Relaxed structures from a DFT study of these cases:
- Cu on Ga's site with added H near the interface of amorphous Al2O3 on amorphous InGaZnO4
- Cu on Ga's site near the interface of amorphous Al2O3 on amorphous InGaZnO4

They can include metastable forms and reference structures, such as a clean host or a free molecule. Learned potentials proposed many of the starting structures, and made any amorphous part.

A periodic cell (Al52CuGa19HIn20O158Zn20, charge -1), relaxed in r2SCAN:
271
Lattice="11 0 0 0 11 0 0 0 25.6374" pbc="T T T"
O 7.589 9.473 0.219
Ga 8.297 3.743 0.316
O 0.297 9.915 0.257
In 2.57 3.935 0.482
Zn 6.937 0.239 0.67
Zn 3.569 0.518 0.678
O 5.716 7.179 0.676
Ga 5.694 5.287 1.088
O 8.954 5.327 1.091
In 3.572 7.492 1.098
O 1.385 7.706 1.132
In 9.421 9.079 1.072
O 5.864 3.211 1.183
In 10.937 6.139 1.16
O 3.839 5.368 1.299
O 3.078 2.191 1.615
O 9.078 2.659 1.615
O 3.357 9.776 1.566
Zn 10.981 2.886 1.652
O 0.405 0.968 1.752
Zn 1.483 9.617 1.871
O 0.911 4.477 2.176
O 5.807 0.272 2.31
O 8.816 10.571 2.49
Ga 5.818 2.089 2.584
O 9.652 7.518 2.55
O 6.379 5.528 2.882
Zn 8.431 5.795 2.962
Ga 10.391 0.275 3.112
O 4.253 7.667 3.117
Ga 2.832 1.992 3.409
Zn 8.841 2.838 3.523
O 0.417 9.702 3.523
In 4.287 9.848 3.472
O 1.086 6.726 3.739
O 7.166 2.024 3.849
O 4.583 2.633 3.881
Zn 4.98 4.642 3.994
Ga 1.339 4.873 3.959
Ga 10.737 7.957 4.001
O 2.871 0.3 4.059
In 7.399 10.877 4.174
O 1.623 2.982 4.329
O 9.306 4.527 4.256
In 5.994 7.279 4.332
Zn 2.894 7.111 4.401
O 6.063 9.33 4.362
O 10.093 1.427 4.508
O 3.195 5.155 4.557
O 7.883 6.867 5.06
Zn 1.634 10.18 5.077
O 3.006 8.846 5.22
Ga 5.65 2.34 5.53
O 6.131 4.15 5.546
O 8.766 10.028 5.537
Zn 0.072 2.909 5.616
O 10.618 8.067 5.795
O 6.414 0.742 5.915
O 0.802 4.855 5.865
In 8.242 4.956 5.976
O 4.977 6.836 6.151
In 2.727 3.953 6.328
In 9.778 0.492 6.567
O 4.053 2.236 6.569
Zn 0.269 6.479 6.746
In 8.631 8.211 6.679
O 0.804 10.666 6.761
O 9.658 2.598 7.001
O 1.418 2.427 7.128
In 3.844 8.303 7.083
Zn 2.671 0.859 7.278
Zn 5.579 5.388 7.38
O 9.394 6.24 7.403
O 4.019 10.392 7.57
O 1.711 7.597 7.677
O 7.38 4.421 7.798
In 6.227 10.789 7.751
O 3.914 4.477 7.939
O 6.951 8.769 7.874
Ga 0.771 9.202 7.927
O 8.33 0.392 8.138
O 6.027 1.882 8.534
In 8.04 2.545 8.491
Ga 4.364 2.725 8.481
O 10.038 8.944 8.565
In 0.194 2.965 8.756
Zn 8.504 5.466 9.029
O 5.851 6.072 9.241
O 4.129 8.289 9.186
O 3.246 1.287 9.297
O 10.807 1.001 9.403
O 1.833 9.691 9.409
O 9.432 3.774 9.627
Ga 3.794 10.148 9.597
Zn 2.257 7.524 9.692
In 6.222 8.072 9.766
O 5.687 10.47 9.9
O 1.661 3.706 9.97
In 9.158 10.947 10.015
Zn 1.448 0.413 10.138
Ga 9.905 7.869 10.107
O 8.294 6.965 10.237
O 4.633 3.369 10.295
Ga 4.667 5.264 10.382
Zn 5.99 1.536 10.514
O 7.978 1.601 10.584
O 0.452 7.04 10.621
O 3.062 6.144 10.728
Ga 2.952 2.743 11.009
O 9.461 9.344 11.241
In 1.368 5.138 11.567
O 3.518 9.893 11.6
O 2.004 1.309 11.678
In 9.189 2.885 11.719
O 6.008 8.473 11.889
O 5.509 5.782 12.004
Zn 7.481 6.223 11.961
H 0.449 7.761 12.106
Zn 5.4 10.337 12.094
O 5.27 1.265 12.252
O 10.864 3.853 12.31
O 2.953 3.903 12.433
O 8.053 4.48 12.41
Cu 4.178 7.09 12.455
O 10.085 1.084 12.739
O 0.226 8.119 13.016
Ga 9.508 8.885 13.034
Ga 0.899 1.224 13.086
Ga 2.764 9.515 13.2
O 8.191 7.614 13.319
Zn 4.349 4.717 13.374
O 2.732 7.677 13.524
Ga 5.964 2.009 13.724
O 1.07 5.504 13.727
Ga 6.537 8.359 13.707
O 7.821 2.199 13.863
O 1.525 10.674 13.934
O 6.359 10.168 14.044
O 5.864 3.797 14.103
Al 0.109 4.069 14.083
Al 7.736 4.062 14.088
O 0.939 2.514 14.338
Al 0.964 7.094 14.376
O 9.556 9.91 14.534
In 9.323 1.033 14.791
O 9.465 4.006 14.845
O 7.43 5.57 15.071
O 3.411 9.435 15.095
O 4.08 5.789 15.222
O 10.368 7.226 15.317
O 5.744 7.625 15.272
O 5.331 1.425 15.404
Al 3.632 7.62 15.359
Al 6.225 10.905 15.643
Al 2.05 10.43 15.689
O 3.074 3.456 15.799
Al 5.778 5.756 15.824
Al 8.831 6.425 15.819
O 1.98 6.926 15.824
Al 9.952 8.887 15.928
Al 2.42 5.129 16.011
Al 1.42 2.561 16.073
O 0.672 4.289 16.11
O 7.859 0.32 16.225
O 2.243 1.03 16.294
O 8.35 8.131 16.347
Al 4.605 2.801 16.381
O 0.542 9.626 16.351
O 10.509 1.913 16.451
Al 9.823 3.63 16.658
O 5.702 4.169 16.782
O 5.647 9.739 16.82
Al 6.665 8.213 16.935
O 8.061 2.89 17.203
O 8.973 5.231 17.17
O 3.966 7.705 17.282
O 6.602 6.407 17.42
Al 7.28 4.447 17.567
Al 7.916 1.22 17.748
O 2.77 10.181 17.656
O 2.534 5.246 17.808
Al 4.254 9.338 17.819
O 4.3 1.976 17.91
O 1.546 2.608 18.048
Al 2.65 1.09 18.129
Al 0.998 9.598 18.089
Al 2.74 6.906 18.304
O 10.325 3.549 18.489
O 6.512 0.587 18.638
Al 10.899 1.827 18.636
Al 1.173 4.347 18.599
O 1.402 7.983 18.607
O 10.23 9.13 18.607
O 6.849 8.541 18.72
O 0.903 0.236 18.812
O 9.335 0.861 18.75
O 0.141 5.784 18.901
Al 9.476 5.079 19.213
Al 7.239 6.811 19.157
O 7.497 4.771 19.313
Al 10.711 7.474 19.305
Al 5.14 1.554 19.446
O 8.97 6.857 19.394
O 4.592 9.369 19.612
Al 9.49 10.346 19.655
Al 6.417 10.007 19.772
O 3.356 0.916 19.868
O 3.49 6.757 19.919
O 1.901 4.263 20.318
O 0.466 1.939 20.44
O 6.01 2.829 20.448
O 5.982 6.42 20.364
O 8.009 10.241 20.527
Al 0.996 0.223 20.713
Al 4.864 7.786 20.731
Al 6.185 4.649 20.769
O 5.579 0.383 20.865
O 9.8 4.712 20.945
O 2.099 9.785 20.852
Al 3.789 10.51 20.928
Al 2.975 5.494 21.03
O 0.126 7.502 21.034
O 10.462 10.403 21.085
Al 1.325 3.026 21.459
O 6.217 8.809 21.455
O 4.399 4.595 21.622
Al 6.609 1.677 21.809
Al 0.079 5.796 21.816
Al 1.691 8.191 21.776
O 3.635 8.239 22.009
O 1.854 6.287 22.145
Al 7.608 9.636 22.135
O 8.282 2.344 22.246
O 7.21 4.864 22.297
Al 8.891 4.198 22.384
O 1.02 0.493 22.531
O 2.719 2.47 22.482
O 0.468 3.986 22.64
O 3.886 10.944 22.75
Al 4.163 3.393 22.905
Al 10.631 10.259 22.87
O 6.995 0.114 23.012
O 9.075 9.086 22.986
O 5.632 2.424 23.12
O 9.805 5.948 23.094
Al 2.491 0.872 23.304
O 0.792 8.881 23.284
O 5.041 6.43 23.623
Al 4.154 7.896 23.641
Al 6.596 5.752 23.712
Al 5.361 10.82 23.738
Al 9.287 7.471 23.761
Al 8.715 1.723 23.868
O 10.015 0.535 24.189
O 9.325 3.543 24.201
O 7.592 7.162 24.199
Al 0.109 3.934 24.329
O 5.369 9.116 24.256
O 4.066 3.478 24.676
O 2.837 8.03 24.771
O 2.162 0.541 24.963
Al 5.722 2.649 25.017
Al 1.058 8.401 25.021
O 6.696 4.595 25.095
O 5.202 0.814 25.212
O 7.514 1.951 25.177
O 0.996 5.153 25.213
O 10.271 7.675 25.23
Al 6.565 8.211 25.213
O 0.592 2.579 25.353
Al 0.46 0.743 25.517

A periodic cell (Al52CuGa19HIn20O158Zn20, charge -1), relaxed in r2SCAN:
271
Lattice="11 0 0 0 11 0 0 0 25.6374" pbc="T T T"
O 7.588 9.478 0.214
O 0.293 9.913 0.246
Ga 8.302 3.755 0.322
In 2.57 3.936 0.491
Zn 6.95 0.245 0.688
Zn 3.566 0.522 0.68
O 5.713 7.183 0.674
Ga 5.692 5.291 1.093
O 8.956 5.335 1.106
In 3.571 7.498 1.096
O 1.385 7.71 1.133
In 9.419 9.082 1.068
O 5.851 3.212 1.183
In 10.941 6.138 1.176
O 3.836 5.374 1.299
O 3.074 2.19 1.626
O 9.081 2.663 1.613
O 3.349 9.782 1.572
O 0.397 0.961 1.747
Zn 10.985 2.882 1.653
Zn 1.473 9.627 1.866
O 0.919 4.469 2.18
O 5.805 0.274 2.324
O 9.643 7.531 2.547
O 8.796 10.587 2.469
Ga 5.805 2.097 2.588
O 6.372 5.53 2.882
Zn 8.425 5.809 2.98
Ga 10.371 0.282 3.107
O 4.258 7.666 3.112
Ga 2.826 2.002 3.423
Zn 8.841 2.852 3.521
O 0.401 9.709 3.513
In 4.262 9.846 3.485
O 1.058 6.714 3.725
O 7.164 2.04 3.836
O 4.579 2.644 3.891
Zn 4.971 4.657 3.996
Ga 1.324 4.862 3.975
Ga 10.728 7.965 3.997
O 2.865 0.313 4.076
In 7.373 10.893 4.159
O 1.607 2.978 4.344
O 9.31 4.535 4.265
In 5.99 7.291 4.337
Zn 2.873 7.102 4.365
O 6.031 9.351 4.408
O 10.084 1.442 4.5
O 3.183 5.154 4.563
O 7.884 6.864 5.035
Zn 1.612 10.191 5.073
O 2.97 8.837 5.179
Ga 5.642 2.371 5.547
O 6.131 4.175 5.549
O 8.755 10.031 5.496
Zn 0.08 2.912 5.654
O 10.61 8.079 5.792
O 6.474 0.809 5.942
O 0.806 4.866 5.881
In 8.24 4.95 5.987
O 4.974 6.818 6.145
In 2.737 3.973 6.363
In 9.729 0.514 6.533
O 4.068 2.262 6.594
In 8.625 8.216 6.649
O 0.768 10.7 6.738
Zn 0.254 6.488 6.753
O 9.65 2.608 7.018
In 3.83 8.292 7.042
Zn 2.692 0.867 7.249
O 1.423 2.461 7.164
Zn 5.578 5.372 7.386
O 9.375 6.248 7.393
O 4.027 10.355 7.496
O 1.694 7.633 7.635
In 6.209 10.799 7.723
O 7.378 4.41 7.814
O 6.948 8.778 7.809
Ga 0.746 9.243 7.903
O 3.919 4.48 7.986
O 8.342 0.386 8.15
In 8.025 2.529 8.529
O 6.004 1.892 8.639
Ga 4.333 2.724 8.582
O 10.024 8.981 8.584
In 0.189 2.99 8.791
Zn 8.513 5.472 9.038
O 3.253 1.221 9.197
O 5.871 6.111 9.234
O 4.099 8.25 9.159
O 1.806 9.717 9.384
O 10.867 1.05 9.492
Zn 2.205 7.569 9.631
Ga 3.768 10.112 9.565
O 9.406 3.765 9.665
In 6.261 8.126 9.707
O 5.654 10.4 9.823
O 1.621 3.867 9.99
In 9.26 10.896 10.001
Zn 1.57 0.5 10.138
Ga 9.952 7.874 10.132
O 8.326 6.995 10.233
O 4.518 3.459 10.389
Ga 4.775 5.319 10.447
O 0.448 6.886 10.379
Zn 6.032 1.279 10.543
O 7.999 1.498 10.59
O 3.071 6.221 10.798
Ga 2.863 3.028 11.177
O 9.724 9.348 11.287
In 1.062 5.22 11.568
O 3.39 9.801 11.584
O 2.099 1.459 11.67
H 3.191 6.638 11.688
In 9.145 2.797 11.752
O 6.371 8.65 11.826
O 5.585 5.862 12.027
Zn 7.61 6.286 12.002
O 5.23 1.233 12.258
O 10.939 3.571 12.31
O 8.188 4.53 12.436
Zn 5.136 10.306 12.374
Cu 4.843 7.813 12.452
O 2.808 4.222 12.567
O 10.083 0.999 12.747
Ga 0.897 1.294 13.006
Ga 9.853 8.974 13.101
Ga 2.398 9.206 13.105
O 3.248 7.459 13.306
O 8.443 7.693 13.334
O 0.609 8.329 13.32
Zn 4.404 4.885 13.357
O 0.491 5.623 13.589
Ga 5.954 2.03 13.691
O 7.811 2.178 13.769
Ga 6.829 8.46 13.793
O 1.562 10.766 13.818
O 5.893 3.827 14.042
Al 0.06 3.992 14.095
Al 7.763 4.056 14.074
O 6.368 10.214 14.085
O 0.939 2.47 14.372
Al 0.685 7.032 14.536
O 9.537 9.938 14.628
In 9.339 1.064 14.792
O 9.439 3.798 14.88
O 3.192 9.284 15.011
O 7.495 5.579 15.057
O 4.159 5.747 15.243
Al 3.657 7.553 15.199
O 5.812 7.629 15.259
O 5.354 1.454 15.39
Al 1.986 10.459 15.531
O 2.017 6.796 15.618
O 10.299 7.264 15.595
Al 6.235 10.944 15.682
O 3.104 3.423 15.809
Al 5.843 5.744 15.811
O 0.704 4.288 16.04
Al 2.485 5.083 16.024
Al 8.736 6.5 15.976
Al 1.446 2.534 16.082
Al 9.902 8.98 16.096
O 7.869 0.346 16.245
O 2.271 0.992 16.287
O 0.555 9.68 16.336
Al 4.634 2.789 16.392
O 8.255 8.225 16.375
O 10.548 1.888 16.528
Al 9.819 3.587 16.684
O 5.746 4.149 16.767
O 5.593 9.762 16.808
Al 6.574 8.221 16.934
O 8.969 5.193 17.193
O 8.077 2.865 17.265
O 3.965 7.686 17.257
O 6.65 6.391 17.404
Al 7.287 4.408 17.607
O 2.799 10.197 17.734
Al 7.922 1.201 17.787
O 2.533 5.252 17.804
Al 4.239 9.314 17.832
O 4.327 1.968 17.916
O 1.581 2.603 18.041
Al 1.059 9.617 18.044
Al 2.678 1.067 18.123
Al 2.767 6.903 18.316
O 10.358 3.547 18.496
O 1.405 7.977 18.547
O 10.213 9.124 18.495
Al 10.912 1.806 18.601
Al 1.185 4.333 18.615
O 6.511 0.564 18.65
O 6.786 8.52 18.719
O 0.895 0.223 18.814
O 9.34 0.847 18.772
O 0.153 5.778 18.891
Al 9.488 5.079 19.204
Al 7.236 6.807 19.158
O 7.499 4.774 19.336
O 8.977 6.867 19.349
Al 10.728 7.472 19.256
Al 5.144 1.546 19.461
O 4.588 9.358 19.634
Al 9.505 10.315 19.631
Al 6.41 9.993 19.782
O 3.367 0.927 19.882
O 3.487 6.753 19.931
O 1.907 4.259 20.326
O 0.473 1.933 20.428
O 5.979 6.414 20.366
O 6.016 2.827 20.454
O 8.022 10.187 20.506
Al 0.996 0.218 20.7
Al 4.867 7.786 20.744
Al 6.185 4.646 20.786
O 2.103 9.783 20.85
O 5.591 0.376 20.875
O 9.795 4.727 20.936
Al 3.788 10.51 20.93
Al 2.973 5.492 21.047
O 0.139 7.51 20.99
O 10.475 10.367 21.064
Al 1.317 3.018 21.461
O 6.219 8.8 21.472
O 4.398 4.59 21.633
Al 6.615 1.677 21.819
Al 0.072 5.811 21.798
Al 1.691 8.194 21.77
O 3.63 8.229 22.016
O 1.84 6.287 22.145
Al 7.614 9.632 22.133
O 8.287 2.349 22.25
O 7.214 4.865 22.306
Al 8.901 4.206 22.387
O 1.015 0.486 22.522
O 2.709 2.47 22.491
O 0.448 3.979 22.634
O 3.887 10.944 22.752
Al 4.159 3.385 22.914
Al 10.631 10.252 22.859
O 7.002 0.112 23.009
O 9.08 9.087 22.986
O 5.63 2.42 23.125
O 9.804 5.961 23.079
Al 2.484 0.865 23.301
O 0.788 8.871 23.277
O 5.042 6.43 23.623
Al 4.155 7.896 23.646
Al 6.597 5.754 23.721
Al 5.364 10.822 23.74
Al 9.287 7.474 23.766
Al 8.719 1.73 23.874
O 10.016 0.537 24.182
O 9.325 3.553 24.207
O 7.592 7.165 24.202
Al 0.113 3.934 24.331
O 5.366 9.118 24.258
O 4.066 3.475 24.683
O 2.834 8.03 24.771
O 2.16 0.537 24.961
Al 5.721 2.645 25.025
Al 1.054 8.396 25.019
O 6.699 4.6 25.105
O 5.205 0.811 25.218
O 7.515 1.954 25.18
O 0.994 5.153 25.217
O 10.272 7.67 25.231
Al 6.564 8.216 25.214
O 0.594 2.577 25.35
Al 0.457 0.741 25.512

A periodic cell (Al52CuGa19HIn20O158Zn20, net moment 1 μB), relaxed in r2SCAN:
271
Lattice="11 0 0 0 11 0 0 0 25.6374" pbc="T T T"
O 7.581 9.481 0.217
O 0.283 9.914 0.239
Ga 8.3 3.751 0.317
In 2.571 3.945 0.496
Zn 6.949 0.25 0.686
Zn 3.556 0.536 0.682
O 5.71 7.184 0.658
Ga 5.693 5.297 1.08
O 8.966 5.329 1.097
In 3.578 7.511 1.081
O 1.39 7.716 1.131
In 9.415 9.085 1.056
O 5.849 3.223 1.176
In 10.949 6.14 1.172
O 3.838 5.384 1.307
O 3.081 2.198 1.641
O 9.082 2.662 1.613
Zn 10.986 2.887 1.646
O 3.343 9.806 1.591
O 0.402 0.964 1.743
Zn 1.466 9.637 1.849
O 0.928 4.468 2.177
O 5.818 0.282 2.344
O 9.64 7.537 2.535
O 8.792 10.594 2.465
Ga 5.797 2.112 2.577
O 6.389 5.547 2.868
Zn 8.442 5.807 2.96
Ga 10.367 0.295 3.095
O 4.292 7.69 3.089
Ga 2.837 2.018 3.439
Zn 8.85 2.87 3.517
O 0.396 9.72 3.499
In 4.265 9.871 3.492
O 1.048 6.71 3.702
O 7.159 2.079 3.826
O 4.59 2.673 3.893
Zn 4.985 4.686 3.983
Ga 1.328 4.867 3.973
Ga 10.727 7.971 3.977
In 7.376 10.913 4.139
O 2.89 0.349 4.151
O 9.347 4.546 4.262
Zn 2.871 7.108 4.277
In 6.027 7.316 4.297
O 1.614 2.998 4.35
O 10.095 1.455 4.494
O 6.024 9.38 4.452
O 3.196 5.175 4.56
O 7.919 6.889 5.011
O 2.949 8.826 5.126
Zn 1.591 10.179 5.051
Ga 5.707 2.414 5.512
O 6.168 4.222 5.535
O 8.756 10.056 5.494
Zn 0.11 2.943 5.654
O 10.637 8.111 5.773
O 6.569 0.877 5.943
O 0.84 4.904 5.9
In 8.273 4.984 5.973
O 5.03 6.817 6.112
In 2.78 4.042 6.384
In 9.76 0.533 6.507
O 4.133 2.33 6.589
In 8.654 8.232 6.613
Zn 0.283 6.534 6.75
O 0.812 10.734 6.741
In 3.855 8.284 6.942
O 9.709 2.623 7.028
Zn 2.735 0.926 7.097
O 1.481 2.507 7.156
O 4.116 10.394 7.307
Zn 5.633 5.391 7.367
O 9.397 6.293 7.395
O 1.725 7.684 7.627
In 6.336 10.813 7.678
O 7.419 4.426 7.802
O 7.018 8.802 7.815
Ga 0.802 9.294 7.93
O 3.976 4.509 8.03
O 8.416 0.412 8.159
In 8.07 2.551 8.525
O 6.06 1.877 8.644
Ga 4.397 2.718 8.56
O 10.092 9.049 8.627
In 0.23 3.022 8.776
Zn 8.526 5.511 9.032
O 4.16 8.322 9.041
O 3.31 1.174 9.117
O 5.895 6.12 9.234
Ga 3.849 10.219 9.218
O 1.935 9.768 9.379
O 10.925 1.098 9.531
O 9.442 3.804 9.646
Zn 2.266 7.589 9.61
In 6.27 8.143 9.684
O 5.664 10.397 9.803
O 1.687 3.814 10.005
In 9.332 10.924 10.016
Zn 1.631 0.54 10.116
Ga 9.963 7.898 10.135
O 8.304 7.056 10.225
Ga 4.644 5.314 10.304
O 4.55 3.425 10.377
O 0.46 6.921 10.368
Zn 6.094 1.267 10.554
O 8.053 1.518 10.6
O 3.112 6.314 10.764
Ga 2.913 2.985 11.201
O 9.747 9.36 11.316
In 1.215 5.295 11.52
O 2.197 1.383 11.711
In 9.209 2.863 11.718
Cu 4.38 7.571 11.82
O 6.048 8.549 11.948
O 3.432 9.358 11.859
O 5.473 5.942 11.966
Zn 7.535 6.281 11.958
O 5.245 1.218 12.256
O 10.938 3.767 12.276
O 8.113 4.529 12.388
Zn 5.053 10.311 12.406
O 2.874 4.212 12.55
O 10.14 1.09 12.744
Ga 0.958 1.271 13.047
Ga 9.8 8.919 13.114
Zn 4.465 4.851 13.325
O 8.346 7.704 13.264
Ga 2.275 9.147 13.274
H 2.646 6.48 13.386
O 0.557 8.273 13.436
O 3.174 7.282 13.512
Ga 5.974 2.018 13.7
O 0.794 5.631 13.681
O 7.826 2.189 13.795
Ga 6.722 8.429 13.76
O 1.532 10.754 13.916
O 5.91 3.826 14.033
Al 0.117 4.04 14.057
Al 7.789 4.068 14.057
O 6.296 10.187 14.086
O 1.014 2.537 14.327
O 9.508 9.929 14.604
Al 0.661 7.006 14.704
In 9.34 1.053 14.778
O 9.482 3.876 14.833
O 7.47 5.58 15.038
O 3.146 9.212 15.037
O 5.726 7.606 15.211
O 4.126 5.696 15.319
O 5.35 1.444 15.386
Al 3.672 7.511 15.376
O 10.214 7.235 15.64
Al 1.989 10.423 15.645
Al 6.219 10.924 15.683
O 3.091 3.397 15.844
Al 5.828 5.676 15.809
O 1.995 6.803 15.808
Al 8.642 6.492 16.048
Al 1.427 2.522 16.075
O 0.695 4.277 16.103
Al 2.477 5.048 16.09
Al 9.834 8.984 16.09
O 7.861 0.296 16.235
O 2.261 0.993 16.302
O 10.547 1.883 16.448
Al 4.614 2.753 16.412
O 8.184 8.247 16.352
O 0.5 9.649 16.358
Al 9.842 3.589 16.652
O 5.75 4.101 16.778
O 5.539 9.75 16.797
Al 6.513 8.212 16.928
O 8.088 2.81 17.225
O 8.936 5.149 17.198
O 3.984 7.67 17.304
O 6.653 6.389 17.359
Al 7.29 4.322 17.617
O 2.748 10.153 17.669
Al 7.917 1.157 17.774
O 4.31 1.927 17.928
O 2.551 5.207 17.866
Al 4.214 9.316 17.867
Al 2.648 1.055 18.139
O 1.551 2.578 18.06
Al 1.001 9.585 18.071
Al 2.739 6.878 18.334
O 10.331 3.515 18.491
O 10.186 9.1 18.527
O 6.502 0.536 18.647
Al 10.901 1.795 18.645
Al 1.165 4.309 18.627
O 1.385 7.958 18.573
O 6.746 8.5 18.711
O 0.889 0.204 18.824
O 9.34 0.819 18.758
O 0.128 5.755 18.875
Al 7.209 6.785 19.143
Al 9.467 5.05 19.204
O 7.474 4.742 19.328
O 8.949 6.84 19.328
Al 10.701 7.442 19.268
Al 5.131 1.514 19.471
O 4.561 9.349 19.642
Al 9.488 10.301 19.649
Al 6.394 9.969 19.794
O 3.346 0.886 19.885
O 3.464 6.747 19.948
O 1.875 4.249 20.343
O 5.956 6.389 20.348
O 0.456 1.915 20.446
O 5.999 2.803 20.454
O 8.005 10.174 20.512
Al 0.987 0.2 20.716
Al 4.853 7.763 20.749
Al 6.162 4.625 20.785
O 5.577 0.354 20.88
O 9.78 4.712 20.936
O 2.079 9.76 20.852
O 0.114 7.481 20.997
Al 3.767 10.477 20.954
Al 2.955 5.476 21.055
O 10.459 10.363 21.076
Al 1.301 3.003 21.477
O 6.211 8.778 21.461
O 4.383 4.573 21.631
Al 6.605 1.661 21.823
Al 0.063 5.786 21.809
Al 1.672 8.174 21.773
O 3.623 8.244 22.014
Al 7.598 9.617 22.141
O 1.832 6.281 22.156
O 8.274 2.341 22.252
O 7.197 4.856 22.3
Al 8.883 4.197 22.388
O 1.008 0.471 22.532
O 2.697 2.46 22.498
O 0.436 3.975 22.64
O 3.875 10.938 22.763
Al 4.148 3.374 22.917
Al 10.617 10.243 22.87
O 6.99 0.102 23.01
O 9.069 9.079 22.992
O 5.617 2.404 23.128
O 9.79 5.943 23.085
Al 2.475 0.859 23.311
O 0.774 8.858 23.276
O 5.032 6.433 23.602
Al 4.152 7.902 23.64
Al 6.587 5.755 23.711
Al 5.355 10.826 23.75
Al 9.284 7.463 23.765
Al 8.712 1.727 23.876
O 10.006 0.533 24.186
O 9.316 3.545 24.208
O 7.586 7.164 24.195
Al 0.102 3.938 24.336
O 5.366 9.119 24.253
O 4.06 3.476 24.685
O 2.833 8.043 24.768
O 2.152 0.537 24.97
Al 5.717 2.647 25.024
Al 1.049 8.394 25.015
O 6.696 4.603 25.097
O 5.2 0.812 25.231
O 7.508 1.952 25.183
O 0.996 5.155 25.215
O 10.27 7.664 25.231
Al 6.565 8.219 25.206
O 0.587 2.579 25.348
Al 0.447 0.745 25.508
